Relaxed crystal structures

Y2(SO4)3 (C222), relaxed in r2SCAN:
{"group": "C222", "cell": {"a": 6.857, "b": 11.713, "c": 6.217}, "sites": [["Y", "4k", 0.25, 0.25, 0.8206], ["S", "2a", 0, 0, 0], ["S", "4k", 0.25, 0.25, 0.3394], ["O", "8l", 0.0871, 0.2777, 0.1861], ["O", "8l", 0.1283, 0.0729, 0.8683], ["O", "8l", 0.21, 0.1525, 0.4793]]}

YP2O6F (Cmcm), relaxed in r2SCAN:
{"group": "Cmcm", "cell": {"a": 13.363, "b": 4.667, "c": 8.407}, "sites": [["Y", "4a", 0, 0, 0], ["F", "4c", 0, 0.171, 0.25], ["P", "8g", 0.1797, 0.6827, 0.25], ["O", "16h", 0.1246, 0.7366, 0.0993], ["O", "8g", 0.2822, 0.8591, 0.25]]}

YP2O6F (I-42d), relaxed in r2SCAN:
{"group": "I-42d", "cell": {"a": 11.957, "c": 4.352}, "sites": [["Y", "4a", 0, 0, 0], ["F", "4b", 0, 0, 0.5], ["P", "8d", 0.168, 0.25, 0.125], ["O", "16e", 0.1051, 0.1551, 0.9883], ["O", "8d", 0.25, 0.1968, 0.375]]}

YB3O6 (P-6c2), relaxed in r2SCAN:
{"group": "P-6c2", "cell": {"a": 7.47, "c": 6.478}, "sites": [["Y", "2a", 0, 0, 0], ["B", "6k", 0.2427, 0.4526, 0.25], ["O", "6k", 0.1534, 0.2446, 0.25], ["O", "6k", 0.4231, 0.8784, 0.25]]}

YB3O6 (P63/m), relaxed in r2SCAN:
{"group": "P6_3/m", "cell": {"a": 7.452, "c": 6.381}, "sites": [["Y", "2b", 0, 0, 0], ["B", "6h", 0.2498, 0.4534, 0.25], ["O", "6h", 0.1668, 0.2453, 0.25], ["O", "6h", 0.4165, 0.8784, 0.25]]}

YP2O6F (C2/m), relaxed in r2SCAN:
{"group": "C2/m", "cell": {"a": 13.559, "b": 9.145, "c": 4.608, "beta": 108.65}, "sites": [["Y", "4g", 0, 0.1912, 0], ["F", "4i", 0.0478, 0, 0.295], ["P", "4i", 0.2099, 0, 0.9208], ["P", "4i", 0.358, 0, 0.5592], ["O", "8j", 0.1538, 0.1399, 0.9238], ["O", "8j", 0.4161, 0.1385, 0.6669], ["O", "4i", 0.3192, 0, 0.1949], ["O", "4i", 0.2517, 0, 0.6341]]}

YP2O6F (I212121), relaxed in r2SCAN:
{"group": "I2_12_12_1", "cell": {"a": 9.155, "b": 13.757, "c": 4.325}, "sites": [["Y", "4a", 0.4299, 0, 0.25], ["F", "4a", 0.1553, 0, 0.25], ["P", "4b", 0.25, 0.7876, 0], ["P", "4b", 0.25, 0.3557, 0], ["O", "8d", 0.3695, 0.1567, 0.3484], ["O", "8d", 0.3193, 0.2852, 0.746], ["O", "8d", 0.3767, 0.4113, 0.1195]]}

YP2O6F (I212121), relaxed in LDA:
{"group": "I2_12_12_1", "cell": {"a": 9.013, "b": 13.661, "c": 4.267}, "sites": [["Y", "4a", 0.428, 0, 0.25], ["F", "4a", 0.157, 0, 0.25], ["P", "4b", 0.25, 0.788, 0], ["P", "4b", 0.25, 0.3563, 0], ["O", "8d", 0.3704, 0.1561, 0.3436], ["O", "8d", 0.3217, 0.2854, 0.7459], ["O", "8d", 0.378, 0.4122, 0.1238]]}

YP2O6F (Imma), relaxed in r2SCAN:
{"group": "Imma", "cell": {"a": 10.89, "b": 13.188, "c": 4.345}, "sites": [["Y", "4e", 0, 0.25, 0.0915], ["P", "8g", 0.25, 0.0741, 0.25], ["O", "8f", 0.3093, 0, 0], ["O", "16j", 0.1466, 0.1311, 0.1087], ["F", "4e", 0, 0.25, 0.5942]]}

YP2O6F (I212121), relaxed in r2SCAN:
{"group": "I2_12_12_1", "cell": {"a": 9.119, "b": 13.098, "c": 4.873}, "sites": [["Y", "4a", 0.4326, 0, 0.25], ["F", "4b", 0.25, 0.054, 0], ["P", "4b", 0.25, 0.791, 0], ["P", "4b", 0.25, 0.3567, 0], ["O", "8d", 0.3882, 0.1505, 0.4554], ["O", "8d", 0.2814, 0.2837, 0.7489], ["O", "8d", 0.3874, 0.416, 0.0422]]}

YP2O6F (C2), relaxed in LDA:
{"group": "C2", "cell": {"a": 13.551, "b": 9.012, "c": 4.666, "beta": 109.35}, "sites": [["Y", "2a", 0, 0.183, 0], ["Y", "2b", 0, 0.8136, 0.5], ["F", "4c", 0.9469, -0.0015, 0.1981], ["P", "4c", 0.2098, 0.003, 0.5037], ["P", "4c", 0.3585, 0.0012, 0.1457], ["O", "4c", 0.1501, 0.14, 0.375], ["O", "4c", 0.153, 0.8584, 0.4343], ["O", "4c", 0.2566, 0.0228, 0.8624], ["O", "4c", 0.3145, 0.9935, 0.4213], ["O", "4c", 0.424, 0.137, 0.1819], ["O", "4c", 0.4107, 0.8571, 0.1348]]}
